Relaxed structures: P-3m1 Ho2O2Se(0001) on P-3m1 CaMg2As2(0001)

4 cells of Ho2O2Se(0001) on 3 of CaMg2As2(0001), with [2-1-10] along [1-100]; the film is strained by −0.9% and −0.9% in the plane and +0.8% along its normal. The learned potential PET-MAD placed the film on the substrate, for up to three pairs of terminations. DFT then relaxed up to 6 Å on each side of the interface, with the rest of the substrate held and the rest of the film rigid, and the same atoms of each slab alone.

The interface (18 As, 9 Ca, 24 Ho, 18 Mg, 24 O and 12 Se atoms), relaxed in r2SCAN+rVV10:
105
Lattice="0 7.5092 0 -6.5032 -3.7546 0 0 0 53.76" pbc="T T F"
Mg -4.338 -2.499 6.875
Mg -2.171 1.256 6.875
Mg -0.003 5.011 6.875
As -2.17 -1.248 7.494
As -4.337 2.506 7.494
As -0.002 2.506 7.494
Ca -6.5 -3.75 9.328
Ca -4.332 0.004 9.328
Ca -2.164 3.759 9.328
As -4.335 -2.504 11.075
As -2.167 1.251 11.075
As 0 5.006 11.075
Mg -2.168 -1.252 11.894
Mg -4.335 2.503 11.894
Mg 0 2.503 11.894
Mg -4.335 -2.503 13.796
Mg -2.168 1.251 13.796
Mg 0 5.006 13.796
As -2.168 -1.252 14.614
As -4.335 2.503 14.614
As 0 2.503 14.614
Ca -4.335 0 16.395
Ca 0 0 16.395
Ca -2.168 3.755 16.395
As -4.335 -2.503 18.175
As -2.168 1.251 18.175
As 0 5.006 18.175
Mg -2.168 -1.252 18.993
Mg -4.335 2.503 18.993
Mg 0 2.503 18.993
Mg -4.335 -2.503 20.895
Mg -2.168 1.251 20.895
Mg 0 5.006 20.895
As -4.333 2.511 21.716
As -0.008 2.501 21.716
As -2.162 6.251 21.716
Ca -2.168 3.754 23.439
Ca -4.336 -0.001 23.485
Ca 0 0 23.52
As -4.41 -2.344 25.32
As -2.27 1.106 25.319
As -6.328 1.235 25.32
Mg -0.257 2.493 26.01
Mg -4.216 2.729 26.009
Mg -2.032 6.04 26.01
O -0.79 2.146 27.996
O -4.25 3.363 27.996
O -1.466 5.75 27.996
O -4.336 -0.002 28.199
Ho -5.202 -1.956 28.571
Ho -2.212 0.226 28.572
Ho -5.596 1.724 28.57
Ho -2.169 3.753 28.729
Se -0.001 7.507 30.525
Se -3.269 1.886 30.633
Se -0.002 3.734 30.632
Se -3.236 5.639 30.632
Ho -4.337 -0.002 32.587
Ho -1.09 1.872 32.578
Ho -4.337 3.759 32.578
Ho -1.08 5.627 32.578
O -5.42 -1.879 33.148
O -2.169 -0.002 33.148
O -5.42 1.876 33.148
O -2.169 3.753 33.148
O -4.337 -0.002 34.844
O -1.086 1.875 34.844
O -4.337 3.753 34.844
O -1.086 5.63 34.844
Ho -5.42 -1.879 35.417
Ho -2.169 -0.002 35.417
Ho -5.42 1.876 35.417
Ho -2.169 3.753 35.417
Se -3.251 1.875 37.396
Se 0 3.752 37.396
Se -3.251 5.629 37.396
Se 0 7.506 37.396
Ho -4.336 -0.002 39.375
Ho -1.084 1.876 39.375
Ho -4.336 3.753 39.375
Ho -1.084 5.63 39.375
O -5.42 -1.879 39.947
O -2.169 -0.002 39.947
O -5.42 1.876 39.947
O -2.169 3.753 39.947
O -4.337 -0.002 41.643
O -1.086 1.875 41.643
O -4.337 3.753 41.643
O -1.086 5.63 41.643
Ho -5.423 -1.88 42.234
Ho -2.172 -0.002 42.234
Ho -5.423 1.875 42.234
Ho -2.172 3.752 42.234
Se -3.251 1.876 44.243
Se 0 3.754 44.243
Se -3.251 5.631 44.243
Se 0 7.508 44.243
Ho -4.337 -0.002 46.251
Ho -1.086 1.876 46.251
Ho -4.337 3.753 46.251
Ho -1.086 5.63 46.251
O -5.421 -1.878 46.842
O -2.169 -0.001 46.842
O -5.421 1.876 46.842
O -2.169 3.754 46.842

The strained slab of P-3m1 Ho2O2Se(0001) alone (24 Ho, 24 O and 12 Se atoms), relaxed in r2SCAN+rVV10:
60
Lattice="0 7.5092 0 -6.5032 -3.7546 0 0 0 32" pbc="T T F"
O -4.337 -0.002 6.655
O -1.085 1.875 6.655
O -4.337 3.752 6.655
O -1.085 5.63 6.655
Ho -5.421 -1.879 7.239
Ho -2.169 -0.002 7.239
Ho -5.421 1.875 7.239
Ho -2.169 3.752 7.239
Se -3.253 1.875 9.21
Se -0.002 3.752 9.21
Se -3.253 5.63 9.21
Se -0.002 7.507 9.21
Ho -4.337 -0.002 11.184
Ho -1.085 1.875 11.184
Ho -4.337 3.753 11.184
Ho -1.085 5.63 11.184
O -5.421 -1.879 11.753
O -2.169 -0.002 11.753
O -5.421 1.875 11.753
O -2.169 3.753 11.753
O -4.337 -0.002 13.449
O -1.086 1.875 13.449
O -4.337 3.752 13.449
O -1.086 5.63 13.449
Ho -5.42 -1.879 14.021
Ho -2.169 -0.002 14.021
Ho -5.42 1.876 14.021
Ho -2.169 3.753 14.021
Se -3.252 1.874 16
Se 0 3.752 16
Se -3.252 5.629 16
Se 0 7.506 16
Ho -4.336 -0.002 17.98
Ho -1.085 1.875 17.98
Ho -4.336 3.753 17.98
Ho -1.085 5.63 17.98
O -5.421 -1.879 18.552
O -2.169 -0.002 18.552
O -5.421 1.875 18.552
O -2.169 3.753 18.552
O -4.337 -0.002 20.247
O -1.086 1.875 20.247
O -4.337 3.752 20.247
O -1.086 5.63 20.247
Ho -5.424 -1.88 20.839
Ho -2.172 -0.003 20.839
Ho -5.424 1.875 20.839
Ho -2.172 3.752 20.839
Se -3.251 1.876 22.848
Se 0 3.754 22.848
Se -3.251 5.631 22.848
Se 0 7.508 22.848
Ho -4.338 -0.002 24.856
Ho -1.086 1.875 24.856
Ho -4.338 3.753 24.856
Ho -1.086 5.63 24.856
O -5.421 -1.878 25.446
O -2.169 -0.001 25.446
O -5.421 1.876 25.446
O -2.169 3.753 25.446
